Relaxed crystal structures

Cu7Au6 (R-3m), relaxed in r2SCAN:
{"group": "R-3m", "cell": {"a": 4.957, "c": 26.234}, "sites": [["Cu", "3a", 0, 0, 0], ["Cu", "18h", 0.1665, 0.8335, 0.7442], ["Au", "6c", 0, 0, 0.1666], ["Au", "6c", 0, 0, 0.3435], ["Au", "6c", 0, 0, 0.4486]]}

Cu5Au (Cmmm), relaxed in r2SCAN:
{"group": "Cmmm", "cell": {"a": 3.688, "b": 11.039, "c": 3.689}, "sites": [["Cu", "2a", 0, 0, 0], ["Cu", "4i", 0, 0.3276, 0], ["Cu", "4j", 0, 0.1725, 0.5], ["Au", "2c", 0.5, 0, 0.5]]}

Li5Cu7 (C2/m), relaxed in r2SCAN:
{"group": "C2/m", "cell": {"a": 8.506, "b": 4.152, "c": 8.706, "beta": 108.56}, "sites": [["Li", "2a", 0, 0, 0], ["Li", "4i", 0.1601, 0, 0.4926], ["Li", "4i", 0.2483, 0, 0.2408], ["Cu", "2d", 0, 0.5, 0.5], ["Cu", "4i", 0.0948, 0, 0.7558], ["Cu", "4i", 0.3383, 0, 0.9959], ["Cu", "4i", 0.4276, 0, 0.7492]]}

Li3Cu4 (R3), relaxed in r2SCAN:
{"group": "R3", "cell": {"a": 6.825, "c": 6.383}, "sites": [["Li", "9b", 0.0536, 0.8096, 0], ["Cu", "3a", 0, 0, 0.3546], ["Cu", "9b", 0.1413, 0.4304, 0.3275]]}
